Relaxed crystal structures

CsBe2H5 (C2), relaxed in r2SCAN:
{"group": "C2", "cell": {"a": 7.827, "b": 4.298, "c": 6.326, "beta": 92.42}, "sites": [["Cs", "2a", 0, 0, 0], ["Be", "4c", 0.168, 0.4048, 0.5669], ["H", "2b", 0, 0.2794, 0.5], ["H", "4c", 0.1665, 0.5157, 0.7737], ["H", "4c", 0.2225, 0.6257, 0.4096]]}

KBe2H5 (C2), relaxed in r2SCAN:
{"group": "C2", "cell": {"a": 7.421, "b": 4.141, "c": 5.719, "beta": 92.86}, "sites": [["K", "2a", 0, 0, 0], ["Be", "4c", 0.1664, 0.4154, 0.5779], ["H", "2b", 0, 0.2524, 0.5], ["H", "4c", 0.163, 0.5185, 0.8101], ["H", "4c", 0.201, 0.6566, 0.4051]]}

KAlH4 (Cmcm), relaxed in r2SCAN:
{"group": "Cmcm", "cell": {"a": 7.667, "b": 7.045, "c": 7.81}, "sites": [["K", "4c", 0, 0.6555, 0.25], ["Al", "4c", 0, 0.1562, 0.25], ["H", "8g", 0.1702, 0.0185, 0.25], ["H", "8f", 0, 0.2951, 0.0842]]}

KAlH4 (P3221), relaxed in r2SCAN:
{"group": "P3_221", "cell": {"a": 7.658, "c": 7.082}, "sites": [["K", "3a", 0.4682, 0, "2/3"], ["Al", "3b", 0.454, 0, "1/6"], ["H", "6c", 0.4042, 0.138, 0.0275], ["H", "6c", 0.5062, 0.8627, 0.0288]]}

KAlH4 (I41/amd), relaxed in r2SCAN:
{"group": "I4_1/amd", "origin": 2, "cell": {"a": 7.666, "c": 6.962}, "sites": [["K", "4a", 0, 0.75, 0.125], ["Al", "4b", 0, 0.25, 0.375], ["H", "16h", 0, 0.081, 0.234]]}
